Relaxed point defects in Al4Sb3As (P-43m)

Each is one defect in a periodic cell, named by the atoms that it adds and removes. Nearby atoms may have rearranged, and its site needn't be the most stable one. Unless it was free, the lattice is the bulk crystal's, which may come from another functional.

V in place of one Al atom (Al23As6Sb18V, charge +1, atomic moments summing to 1.2 μB), relaxed in r2SCAN+rVV10:
48
Lattice="-6.0352 -6.0352 6.0352 -6.0352 6.0352 6.0352 -6.0352 0 -12.0705" pbc="T T T"
Sb -9.054 0.001 -9.042
Al -7.48 1.445 -7.483
Sb -9.098 -3.014 -5.97
As -6.036 0.017 -6.035
Sb -9.042 3.03 -6.033
V -10.694 -4.656 -4.652
Al -13.499 -1.444 -4.596
Al -7.454 -1.423 -4.565
Al -10.629 1.46 -4.582
Al -4.607 1.468 -4.581
Sb -11.975 -3.016 -3.022
Sb -15.07 -0.006 -3.002
Sb -9.047 0.02 -3.02
Sb -3.037 0.003 -3.03
Sb -12.084 3.032 -3.001
Al -10.587 -1.408 -1.411
Al -4.586 -1.441 -1.444
Al -13.512 1.445 -1.423
Al -7.468 1.459 -1.436
Al -10.639 4.603 -1.437
Sb -9.045 -3.018 0.015
As -12.06 0.018 0.017
As -6.03 0.001 -0.003
Sb -9.05 3.033 -0.011
Al -13.516 -1.417 1.445
Al -4.59 1.441 1.448
Al -7.486 4.598 1.446
Al -1.48 -1.47 1.456
Al -7.463 -1.438 1.455
Al -10.601 1.461 1.451
Sb -12.079 -2.989 3.032
Sb -6.027 -3.022 3.026
Sb -9.048 0.001 3.019
Sb -15.126 0.067 3.021
Sb -12.054 3.02 3.019
Sb -6.046 3.01 2.999
Al -7.507 -4.583 4.564
Al -10.609 -1.438 4.6
Al -4.608 -1.429 4.605
Al -13.481 1.47 4.617
Al -7.487 1.457 4.585
Al -4.579 4.555 4.557
Sb -9.047 -3.02 6.047
As -12.063 -0.004 6.046
As -6.041 0.022 6.042
Sb -9.07 3.007 6.034
As -6.075 5.979 5.983
Al -10.616 1.438 7.495

Cu in place of one Al atom (Al23As6CuSb18, atomic moments summing to 1 μB), relaxed in r2SCAN+rVV10:
48
Lattice="-6.0352 -6.0352 6.0352 -6.0352 6.0352 6.0352 -6.0352 0 -12.0705" pbc="T T T"
Sb -9.042 -0.033 -9.031
Al -7.452 1.448 -7.507
Al -10.634 -1.478 -7.434
Sb -9.043 3.027 -6.057
As -12.064 0.016 -6.028
As -6.039 0.015 -6.028
Sb -9.098 -3.074 -5.921
Cu -10.714 -4.669 -4.67
Al -13.467 -1.479 -4.597
Al -7.484 -1.446 -4.587
Al -10.61 1.463 -4.575
Al -4.598 1.475 -4.586
Sb -11.953 -3.064 -3.06
Sb -6.029 -3.014 -3.016
Sb -15.062 -0.037 -3.004
Sb -9.038 0.012 -3.011
Sb -3.038 0.004 -3.033
Sb -12.094 3.028 -3.007
Al -10.647 4.641 -1.482
Al -10.604 -1.445 -1.446
Al -4.583 -1.448 -1.447
Al -13.535 1.444 -1.412
Al -7.473 1.461 -1.445
Sb -9.034 -3.013 0.01
As -12.052 0.01 -0.002
As -6.028 0.001 0.001
Sb -9.055 3.056 -0.036
Al -13.545 -1.398 1.427
Al -10.608 1.47 1.44
Al -7.486 4.592 1.444
Al -7.46 -1.451 1.459
Al -4.577 1.434 1.462
Sb -12.095 -2.976 3.017
Sb -6.027 -3.04 3.036
Sb -9.045 0.001 3.011
Sb -15.138 0.122 2.964
Sb -6.038 3.01 3.005
Al -7.482 -4.632 4.589
Al -10.611 -1.447 4.597
Al -13.506 1.445 4.594
Al -7.484 1.452 4.586
Al -4.621 4.589 4.593
Sb -9.037 -3.034 6.035
As -12.062 -0.003 6.043
Sb -9.062 3.007 6.039
As -6.038 6.032 6.032
Al -10.602 1.429 7.496
Al -7.477 4.59 7.452

Cu in place of one Al atom (Al23As6CuSb18, charge +2, atomic moments summing to 1 μB), relaxed in r2SCAN+rVV10:
48
Lattice="-6.0352 -6.0352 6.0352 -6.0352 6.0352 6.0352 -6.0352 0 -12.0705" pbc="T T T"
Sb -9.06 -0.061 -8.997
Al -7.509 1.43 -7.459
Al -10.667 -1.516 -7.401
As -12.059 -0.005 -6.006
As -6.067 0.02 -6.008
Sb -9.077 3.046 -6.044
Sb -9.031 -3.161 -5.924
Cu -10.726 -4.683 -4.687
Al -13.459 -1.512 -4.609
Al -7.472 -1.464 -4.562
Al -10.607 1.452 -4.566
Al -4.627 1.489 -4.58
Sb -11.98 -3.141 -3.026
Sb -15.044 -0.057 -3.014
Sb -9.035 -0.006 -3.013
Sb -3.062 0.003 -3.041
Sb -12.08 3.047 -3.028
Al -10.575 -1.473 -1.451
Al -13.481 1.409 -1.462
Al -7.473 1.465 -1.454
Al -10.694 4.699 -1.49
Al -4.585 -1.425 -1.427
Sb -9.05 3.096 -0.071
Sb -9.024 -3.032 0.032
As -12.014 0.003 -0.034
As -6.035 0.013 -0.001
Al -13.528 -1.365 1.375
Al -1.461 -1.423 1.423
Al -10.591 1.48 1.408
Al -7.482 4.622 1.443
Al -7.447 -1.428 1.462
Al -4.595 1.42 1.483
Sb -15.111 0.188 2.948
Sb -6.025 -3.064 3.029
Sb -12.114 -2.946 3.015
Sb -9.037 0.014 3.004
Sb -12.027 3.007 3.024
Sb -6.056 3.012 3.008
Al -7.518 -4.607 4.568
Al -10.61 -1.424 4.595
Al -7.475 1.445 4.601
Al -13.457 1.473 4.632
As -6.071 -6.017 6.009
Sb -9.062 -3.049 6.039
Sb -9.055 3.006 6.037
As -12.047 -0.002 6.051
Al -10.582 1.426 7.492
Al -10.662 -1.418 10.62

Cu in place of one Al atom (Al23As6CuSb18, charge -1, atomic moments summing to 0.5 μB), relaxed in r2SCAN+rVV10:
48
Lattice="-6.0352 -6.0352 6.0352 -6.0352 6.0352 6.0352 -6.0352 0 -12.0705" pbc="T T T"
Sb -9.047 -0.03 -9.026
Al -7.488 1.496 -7.494
Al -10.585 -1.516 -7.421
As -12.057 -6.015 -6.032
As -12.06 -0.032 -6.018
As -6.061 0.017 -6.041
Sb -9.076 3.035 -6.036
Sb -9.056 -3.139 -5.938
Cu -10.699 -4.617 -4.653
Al -7.493 -1.474 -4.619
Al -10.618 1.447 -4.583
Al -4.602 1.459 -4.601
Al -13.472 -1.51 -4.539
Sb -11.985 -3.116 -3.04
Sb -6.031 -3.013 -3.018
Sb -15.068 -0.023 -3.012
Sb -9.053 -0.021 -3.023
Sb -3.031 0.002 -3.036
Sb -12.073 3.036 -3.04
Al -10.649 -1.48 -1.467
Al -4.578 -1.456 -1.453
Al -7.49 1.446 -1.467
Al -10.643 4.667 -1.507
Al -13.513 1.474 -1.45
Sb -9.068 3.053 -0.053
Sb -9.042 -3.014 0.002
As -12.055 0.01 -0.021
As -6.033 0 -0.009
Al -13.552 -1.389 1.429
Al -1.433 -1.419 1.404
Al -10.621 1.465 1.429
Al -7.49 4.577 1.438
Al -7.468 -1.455 1.456
Al -4.575 1.425 1.456
Sb -15.129 0.134 2.942
Sb -12.097 -2.989 3.001
Sb -6.029 -3.03 3.035
Sb -9.05 0.005 3.009
Sb -6.035 3.003 3.006
Al -7.473 -4.632 4.594
Al -10.615 -1.459 4.592
Al -13.515 1.44 4.583
Al -7.469 1.43 4.599
Al -4.629 4.61 4.595
Sb -9.037 -3.032 6.036
As -12.066 -0.004 6.038
Sb -9.052 3.005 6.04
Al -10.608 1.433 7.497

Cu in place of one Al atom (Al23As6CuSb18, charge +1, atomic moments summing to 0.5 μB), loosely relaxed in r2SCAN+rVV10:
48
Lattice="-6.0352 -6.0352 6.0352 -6.0352 6.0352 6.0352 -6.0352 0 -12.0705" pbc="T T T"
Sb -9.061 -0.054 -8.999
Al -10.664 -1.534 -7.414
Al -7.513 1.442 -7.448
As -12.057 -0.016 -6.011
As -6.074 0.014 -6.009
Sb -9.085 3.064 -6.043
Sb -9.032 -3.169 -5.946
Cu -10.733 -4.66 -4.685
Al -13.462 -1.535 -4.615
Al -7.477 -1.485 -4.576
Al -10.612 1.452 -4.578
Al -4.624 1.484 -4.587
Sb -3.068 0 -3.055
Sb -11.986 -3.142 -3.01
Sb -15.034 -0.059 -3.018
Sb -9.049 -0.02 -3.029
Sb -12.079 3.063 -3.045
Al -13.466 1.419 -1.47
Al -7.488 1.464 -1.477
Al -10.688 4.697 -1.496
Al -10.589 -1.486 -1.449
Al -4.584 -1.433 -1.439
Sb -9.055 3.094 -0.083
Sb -9.025 -3.022 0.032
As -12.01 0.006 -0.034
As -6.043 0.015 -0.014
Al -13.537 -1.357 1.382
Al -1.452 -1.405 1.406
Al -10.586 1.481 1.413
Al -7.492 4.604 1.434
Al -7.454 -1.432 1.46
Al -4.599 1.426 1.476
Sb -6.032 -3.058 3.016
Sb -12.117 -2.943 3.001
Sb -9.039 0.016 3.006
Sb -15.122 0.2 2.951
Sb -12.029 3.011 3.02
Sb -6.057 3.017 3.007
Al -7.53 -4.62 4.542
Al -10.612 -1.438 4.587
Al -7.475 1.439 4.599
Al -13.466 1.481 4.625
As -6.068 -5.989 5.994
Sb -9.06 -3.052 6.026
As -12.052 -0.003 6.044
Sb -9.05 3.014 6.035
Al -10.579 1.426 7.487
Al -10.672 -1.412 10.616

Cu in place of one Al atom (Al47As12CuSb36, charge -2), relaxed in r2SCAN+rVV10:
96
Lattice="6.0352 12.0705 6.0352 6.0352 6.0352 -12.0705 -6.0352 12.0705 -6.0352" pbc="T T T"
Sb 0.004 15.111 -15.09
Al 1.503 16.708 -13.56
Sb 3.048 9.051 -12.065
As 0.004 12.072 -12.073
Sb -3.016 15.089 -12.069
Sb 3.016 15.085 -12.082
As 0.004 18.116 -12.096
Sb 3.019 21.128 -12.095
Al 4.634 10.586 -10.561
Al 1.453 13.529 -10.624
Al -1.435 16.679 -10.636
Al 4.591 16.653 -10.635
Al 1.449 19.563 -10.647
Al 4.579 22.69 -10.636
Sb 3.042 6.04 -9.056
Sb 6.129 8.979 -9.119
Sb 0.003 9.053 -9.054
Sb 3.011 12.066 -9.057
Sb -0.005 15.089 -9.063
Sb 6.033 15.082 -9.05
Sb 3.024 18.111 -9.064
Sb 6.042 21.128 -9.056
Sb 3.019 24.145 -9.054
Sb -3.019 12.075 -9.03
Al 4.625 7.549 -7.522
Al 1.434 10.643 -7.471
Al 7.426 10.595 -7.519
Al 4.576 13.515 -7.482
Al 1.443 16.666 -7.5
Al 7.49 16.654 -7.489
Al 4.591 19.558 -7.489
Al 1.446 22.697 -7.486
Al 7.501 22.686 -7.472
Al 4.6 25.605 -7.493
Al -1.487 13.585 -7.446
As -0.001 6.038 -6.035
Sb -3.017 9.077 -6.033
Sb 3.008 9.056 -6.04
As -5.996 12.101 -5.999
As -0.026 12.08 -6.032
As 6.03 12.071 -6.031
Sb 3.01 15.094 -6.035
Sb 9.052 15.08 -6.028
As 0.004 18.106 -6.042
As 6.042 18.107 -6.036
Sb 3.025 21.128 -6.033
Sb -3.085 15.014 -5.942
Al 1.446 7.495 -4.584
Al 4.573 10.632 -4.593
Cu -4.627 13.489 -4.626
Al 1.424 13.527 -4.588
Al 7.475 13.52 -4.594
Al -1.484 16.629 -4.646
Al 4.587 16.662 -4.59
Al 10.652 16.691 -4.639
Al 1.443 19.555 -4.599
Al 7.503 19.56 -4.588
Al 4.583 22.713 -4.576
Al -1.49 10.674 -4.532
Sb -3.099 12.167 -3.097
Sb 0.008 3.016 -2.992
Sb -3.017 6.039 -3.019
Sb 3.013 6.032 -3.025
Sb -0.011 9.051 -3.02
Sb 6.035 9.058 -3.026
Sb 3.006 12.076 -3.011
Sb -0.025 15.092 -3.018
Sb 6.04 15.093 -3.012
Sb -3.018 18.082 -3.019
Sb 3.017 18.109 -3.017
Sb 0.009 21.115 -3.021
Al 4.589 7.48 -1.46
Al -1.492 13.469 -1.492
Al 1.434 16.654 -1.459
Al 7.498 16.677 -1.455
Al -1.462 19.55 -1.464
Al 1.51 4.552 -1.403
Al -1.433 7.473 -1.434
Al 1.436 10.618 -1.445
Al 4.583 13.523 -1.446
Al 4.579 19.57 -1.439
Al 1.399 22.725 -1.421
As 0.008 6.01 0.008
Sb 3.021 9.047 -0.003
As -0.006 12.078 -0.007
As 6.035 12.071 0.005
Sb 3.015 15.094 0.005
As 0.001 18.112 0
Al 1.45 7.47 1.449
Al 1.444 13.509 1.442
Al 1.449 19.576 1.446
Al 4.583 10.618 1.453
Al 7.485 13.525 1.464
Al 4.601 16.652 1.461
Sb 3.018 12.081 3.017
Al 4.625 13.471 4.62
